Relaxed surfaces of Sc5Cd4 (P63/mcm)

Miller indices refer to the conventional cell with roughly a = 8.7 Å, c = 6.2 Å. A slab's termination, or an adsorbate's site, needn't be the most stable one. Unless it was free, the lattice is the bulk crystal's, which may come from another functional.

A (10-10) slab with Cd2Sc4 beyond the crystal's formula (18 Cd and 24 Sc atoms), relaxed in r2SCAN:
42
Lattice="6.2065 0 0 0 8.6822 0 0 0 29.938" pbc="T T F"
Cd 3.103 0 7.491
Sc 4.239 2.846 7.48
Cd 1.141 2.92 7.467
Sc 1.968 5.836 7.48
Cd 5.066 5.762 7.467
Sc 0 0 7.575
Sc 0 4.341 9.847
Sc 1.804 1.361 9.851
Sc 4.402 7.321 9.851
Cd 4.82 1.56 10.057
Sc 3.103 4.341 10.08
Cd 1.386 7.122 10.057
Sc 0 0 12.336
Cd 1.5 2.793 12.287
Cd 4.706 5.889 12.287
Sc 3.103 0 12.589
Sc 4.638 2.976 12.622
Sc 1.569 5.706 12.622
Cd 4.588 1.223 14.969
Sc 1.414 1.644 14.969
Cd 0 4.341 14.969
Cd 3.103 4.341 14.969
Sc 4.792 7.038 14.969
Cd 1.618 7.459 14.969
Sc 3.103 0 17.349
Sc 4.638 2.976 17.316
Sc 1.569 5.706 17.316
Sc 0 0 17.602
Cd 1.5 2.793 17.651
Cd 4.706 5.889 17.651
Cd 4.82 1.56 19.881
Sc 3.103 4.341 19.858
Cd 1.386 7.122 19.881
Sc 1.804 1.361 20.087
Sc 0 4.341 20.091
Sc 4.402 7.321 20.087
Sc 0 0 22.363
Cd 3.103 0 22.447
Sc 4.239 2.846 22.458
Cd 1.141 2.92 22.471
Sc 1.968 5.836 22.458
Cd 5.066 5.762 22.471

A (10-10) slab with Cd2Sc beyond the crystal's formula (14 Cd and 16 Sc atoms), relaxed in r2SCAN:
30
Lattice="6.2065 0 0 0 8.6822 0 0 0 25.3309" pbc="T T F"
Sc 1.142 1.404 7.549
Sc 5.064 7.278 7.549
Cd 4.343 1.548 7.747
Cd 1.864 7.134 7.747
Sc 3.103 4.341 7.751
Cd 0 4.341 7.882
Sc 3.103 0 9.99
Cd 1.667 2.763 10.004
Cd 4.539 5.919 10.004
Sc 0 0 10.256
Sc 4.767 2.999 10.329
Sc 1.44 5.683 10.329
Cd 4.619 1.231 12.665
Sc 1.573 1.645 12.665
Cd 0 4.341 12.665
Cd 3.103 4.341 12.665
Sc 4.634 7.038 12.665
Cd 1.588 7.451 12.665
Sc 4.767 2.999 15.002
Sc 1.44 5.683 15.002
Sc 0 0 15.075
Sc 3.103 0 15.341
Cd 1.667 2.763 15.327
Cd 4.539 5.919 15.327
Cd 0 4.341 17.449
Cd 4.343 1.548 17.584
Sc 3.103 4.341 17.58
Cd 1.864 7.134 17.584
Sc 1.142 1.404 17.782
Sc 5.064 7.278 17.782

A (10-10) slab with Cd4Sc2 beyond the crystal's formula (20 Cd and 22 Sc atoms), relaxed in r2SCAN:
42
Lattice="6.2065 0 0 0 8.6822 0 0 0 29.938" pbc="T T F"
Cd 1.552 3.012 7.449
Cd 4.655 5.67 7.449
Sc 4.655 2.721 7.505
Sc 1.552 5.961 7.505
Cd 0 0 7.629
Cd 3.103 0 7.629
Sc 1.552 1.35 9.803
Sc 4.655 7.332 9.803
Sc 0 4.341 9.874
Sc 3.103 4.341 9.874
Cd 4.655 1.574 10.169
Cd 1.552 7.108 10.169
Cd 1.552 2.781 12.257
Cd 4.655 5.902 12.257
Sc 0 0 12.465
Sc 3.103 0 12.465
Sc 4.655 3.016 12.649
Sc 1.552 5.666 12.649
Cd 4.655 1.201 14.969
Sc 1.552 1.676 14.969
Cd 0 4.341 14.969
Cd 3.103 4.341 14.969
Sc 4.655 7.006 14.969
Cd 1.552 7.481 14.969
Sc 4.655 3.016 17.289
Sc 1.552 5.666 17.289
Sc 0 0 17.473
Sc 3.103 0 17.473
Cd 1.552 2.781 17.681
Cd 4.655 5.902 17.681
Cd 4.655 1.574 19.769
Cd 1.552 7.108 19.769
Sc 1.552 1.35 20.135
Sc 0 4.341 20.064
Sc 3.103 4.341 20.064
Sc 4.655 7.332 20.135
Cd 0 0 22.309
Cd 3.103 0 22.309
Sc 4.655 2.721 22.433
Sc 1.552 5.961 22.433
Cd 1.552 3.012 22.489
Cd 4.655 5.67 22.489

A (10-10) slab with Sc3 beyond the crystal's formula (12 Cd and 18 Sc atoms), relaxed in r2SCAN:
30
Lattice="6.2065 0 0 0 8.6822 0 0 0 25.3309" pbc="T T F"
Sc 1.552 1.259 7.444
Sc 4.655 7.423 7.444
Cd 4.655 1.672 7.83
Sc 0 4.341 7.762
Sc 3.103 4.341 7.762
Cd 1.552 7.011 7.83
Cd 1.552 2.745 9.924
Cd 4.655 5.937 9.924
Sc 0 0 10.068
Sc 3.103 0 10.068
Sc 4.655 3.019 10.401
Sc 1.552 5.663 10.401
Cd 4.655 1.17 12.665
Sc 1.552 1.674 12.665
Cd 0 4.341 12.665
Cd 3.103 4.341 12.665
Sc 4.655 7.008 12.665
Cd 1.552 7.513 12.665
Sc 4.655 3.019 14.93
Sc 1.552 5.663 14.93
Sc 0 0 15.263
Sc 3.103 0 15.263
Cd 1.552 2.745 15.407
Cd 4.655 5.937 15.407
Cd 4.655 1.672 17.501
Cd 1.552 7.011 17.501
Sc 0 4.341 17.569
Sc 3.103 4.341 17.569
Sc 1.552 1.259 17.887
Sc 4.655 7.423 17.887

A (10-10) slab with Sc6 beyond the crystal's formula (16 Cd and 26 Sc atoms), relaxed in r2SCAN:
42
Lattice="6.2065 0 0 0 8.6822 0 0 0 29.938" pbc="T T F"
Sc 0 0 7.43
Sc 3.103 0 7.43
Cd 1.552 2.788 7.52
Sc 4.655 2.857 7.484
Sc 1.552 5.825 7.484
Cd 4.655 5.894 7.52
Sc 1.552 1.348 9.941
Sc 0 4.341 9.893
Sc 3.103 4.341 9.893
Sc 4.655 7.334 9.941
Cd 4.655 1.519 10.042
Cd 1.552 7.163 10.042
Cd 1.552 2.833 12.339
Cd 4.655 5.849 12.339
Sc 0 0 12.487
Sc 3.103 0 12.487
Sc 4.655 2.963 12.577
Sc 1.552 5.719 12.577
Cd 4.655 1.244 14.969
Sc 1.552 1.635 14.969
Cd 0 4.341 14.969
Cd 3.103 4.341 14.969
Sc 4.655 7.047 14.969
Cd 1.552 7.438 14.969
Sc 4.655 2.963 17.361
Sc 1.552 5.719 17.361
Sc 0 0 17.451
Sc 3.103 0 17.451
Cd 1.552 2.833 17.599
Cd 4.655 5.849 17.599
Cd 4.655 1.519 19.896
Cd 1.552 7.163 19.896
Sc 1.552 1.348 19.996
Sc 0 4.341 20.045
Sc 3.103 4.341 20.045
Sc 4.655 7.334 19.996
Cd 1.552 2.788 22.418
Cd 4.655 5.894 22.418
Sc 0 0 22.508
Sc 3.103 0 22.508
Sc 4.655 2.857 22.454
Sc 1.552 5.825 22.454

A (10-10) slab with Cd2Sc13 beyond the crystal's formula (14 Cd and 28 Sc atoms), relaxed in r2SCAN:
42
Lattice="6.2065 0 0 0 8.6822 0 0 0 29.938" pbc="T T F"
Sc 1.3 3.041 7.111
Sc 4.907 5.641 7.111
Cd 3.103 0 7.367
Sc 0 0 7.597
Sc 4.403 2.627 7.611
Sc 1.803 6.055 7.611
Sc 3.103 4.341 9.735
Sc 1.891 1.425 9.77
Sc 0 4.341 9.79
Sc 4.316 7.257 9.77
Cd 4.927 1.477 10.193
Cd 1.28 7.206 10.193
Cd 1.4 2.771 12.248
Cd 4.806 5.911 12.248
Sc 0 0 12.466
Sc 3.103 0 12.591
Sc 4.486 3.027 12.587
Sc 1.72 5.655 12.587
Cd 4.649 1.242 14.969
Sc 1.526 1.678 14.969
Cd 0 4.341 14.969
Cd 3.103 4.341 14.969
Sc 4.681 7.005 14.969
Cd 1.558 7.441 14.969
Sc 3.103 0 17.347
Sc 4.486 3.027 17.351
Sc 1.72 5.655 17.351
Sc 0 0 17.472
Cd 1.4 2.771 17.69
Cd 4.806 5.911 17.69
Cd 4.927 1.477 19.745
Cd 1.28 7.206 19.745
Sc 0 4.341 20.148
Sc 1.891 1.425 20.168
Sc 3.103 4.341 20.203
Sc 4.316 7.257 20.168
Sc 0 0 22.341
Sc 4.403 2.627 22.327
Sc 1.803 6.055 22.327
Cd 3.103 0 22.571
Sc 1.3 3.041 22.827
Sc 4.907 5.641 22.827
